Relaxed surfaces of Ti3Al25 (R-3m)

Miller indices refer to the conventional cell with roughly a = 5.6 Å, c = 48.6 Å. A slab's termination, or an adsorbate's site, needn't be the most stable one. Unless it was free, the lattice is the bulk crystal's, which may come from another functional.

A (0001) slab with H added as an adsorbate (25 Al, 1 H and 3 Ti atoms), relaxed in r2SCAN with the first 20 atoms held:
29
Lattice="5.6161 0 0 -2.808 4.8636 0 0 0 28.6096" pbc="T T F"
Al 0 0 6.126
Al 2.808 0.01 6.145
Al 1.412 2.427 6.145
Al 4.204 2.427 6.145
Al 0 3.242 8.418
Al 1.418 0.819 8.473
Al 4.198 0.819 8.473
Al 2.808 3.227 8.473
Al 0 1.631 10.739
Al -1.396 4.048 10.739
Al 1.396 4.048 10.739
Ti 2.808 1.621 10.852
Ti 0 0 13.055
Al 2.808 0 13.055
Al -1.404 2.432 13.055
Al 1.404 2.432 13.055
Ti 0 3.242 15.257
Al 1.412 0.815 15.371
Al 4.204 0.815 15.371
Al 2.808 3.233 15.371
Al 1.398 4.05 17.611
Al 0.006 1.635 17.656
Al 2.822 1.629 17.728
Al -1.389 4.051 17.656
Al -1.388 2.441 19.959
Al 1.403 2.499 19.962
Al 0.058 4.83 19.962
Al 2.776 4.845 19.961
H 1.411 0.815 20.834

A (0001) slab with H added as an adsorbate (25 Al, 1 H and 3 Ti atoms), relaxed in r2SCAN with the first 20 atoms held:
29
Lattice="5.6161 0 0 -2.808 4.8636 0 0 0 28.6096" pbc="T T F"
Al 0 0 6.126
Al 2.808 0.01 6.145
Al 1.412 2.427 6.145
Al 4.204 2.427 6.145
Al 0 3.242 8.418
Al 1.418 0.819 8.473
Al 4.198 0.819 8.473
Al 2.808 3.227 8.473
Al 0 1.631 10.739
Al -1.396 4.048 10.739
Al 1.396 4.048 10.739
Ti 2.808 1.621 10.852
Ti 0 0 13.055
Al 2.808 0 13.055
Al -1.404 2.432 13.055
Al 1.404 2.432 13.055
Ti 0 3.242 15.257
Al 1.412 0.815 15.371
Al 4.204 0.815 15.371
Al 2.808 3.233 15.371
Al 0 1.631 17.658
Al 2.808 1.621 17.689
Al -1.395 4.048 17.658
Al 1.395 4.048 17.658
Al -1.401 2.433 19.955
Al 1.401 2.433 19.955
Al 0 4.861 19.955
Al 0 0 20.67
H 0 0 22.27

A (0001) slab (25 Al and 3 Ti atoms), relaxed in r2SCAN with the first 20 atoms held:
28
Lattice="5.6161 0 0 -2.808 4.8636 0 0 0 28.6096" pbc="T T F"
Al 0 0 6.126
Al 2.808 0.01 6.145
Al 1.412 2.427 6.145
Al 4.204 2.427 6.145
Al 0 3.242 8.418
Al 1.418 0.819 8.473
Al 4.198 0.819 8.473
Al 2.808 3.227 8.473
Al 0 1.631 10.739
Al -1.396 4.048 10.739
Al 1.396 4.048 10.739
Ti 2.808 1.621 10.852
Ti 0 0 13.055
Al 2.808 0 13.055
Al -1.404 2.432 13.055
Al 1.404 2.432 13.055
Ti 0 3.242 15.257
Al 1.412 0.815 15.371
Al 4.204 0.815 15.371
Al 2.808 3.233 15.371
Al 0 1.646 17.638
Al -1.382 4.041 17.638
Al 1.382 4.041 17.638
Al 2.808 1.621 17.682
Al 0 0 19.98
Al -1.388 2.441 19.955
Al 1.388 2.441 19.955
Al 0 4.846 19.955

A (0001) slab with N added as an adsorbate (25 Al, 1 N and 3 Ti atoms), relaxed in r2SCAN with the first 20 atoms held:
29
Lattice="5.6161 0 0 -2.808 4.8636 0 0 0 28.6096" pbc="T T F"
Al 0 0 6.126
Al 2.808 0.01 6.145
Al 1.412 2.427 6.145
Al 4.204 2.427 6.145
Al 0 3.242 8.418
Al 1.418 0.819 8.473
Al 4.198 0.819 8.473
Al 2.808 3.227 8.473
Al 0 1.631 10.739
Al -1.396 4.048 10.739
Al 1.396 4.048 10.739
Ti 2.808 1.621 10.852
Ti 0 0 13.055
Al 2.808 0 13.055
Al -1.404 2.432 13.055
Al 1.404 2.432 13.055
Ti 0 3.242 15.257
Al 1.412 0.815 15.371
Al 4.204 0.815 15.371
Al 2.808 3.233 15.371
Al 0.03 1.643 17.632
Al -1.37 4.068 17.632
Al 2.806 1.62 17.718
Al 1.395 4.048 17.68
Al -1.362 2.456 19.828
Al 1.434 2.494 20.14
Al 0.069 4.859 20.14
Al 0 0 20.164
N 1.442 0.832 20.894

A (0001) slab with N added as an adsorbate (25 Al, 1 N and 3 Ti atoms), relaxed in r2SCAN with the first 20 atoms held:
29
Lattice="5.6161 0 0 -2.808 4.8636 0 0 0 28.6096" pbc="T T F"
Al 0 0 6.126
Al 2.808 0.01 6.145
Al 1.412 2.427 6.145
Al 4.204 2.427 6.145
Al 0 3.242 8.418
Al 1.418 0.819 8.473
Al 4.198 0.819 8.473
Al 2.808 3.227 8.473
Al 0 1.631 10.739
Al -1.396 4.048 10.739
Al 1.396 4.048 10.739
Ti 2.808 1.621 10.852
Ti 0 0 13.055
Al 2.808 0 13.055
Al -1.404 2.432 13.055
Al 1.404 2.432 13.055
Ti 0 3.242 15.257
Al 1.412 0.815 15.371
Al 4.204 0.815 15.371
Al 2.808 3.233 15.371
Al 0 1.64 17.598
Al -1.404 4.006 17.671
Al 1.404 4.006 17.671
Al 2.808 1.569 17.755
Al 0 4.722 19.871
Al 1.437 2.347 20.073
Al 4.179 2.347 20.073
Al 2.808 4.615 20.197
N 0 1.464 20.795
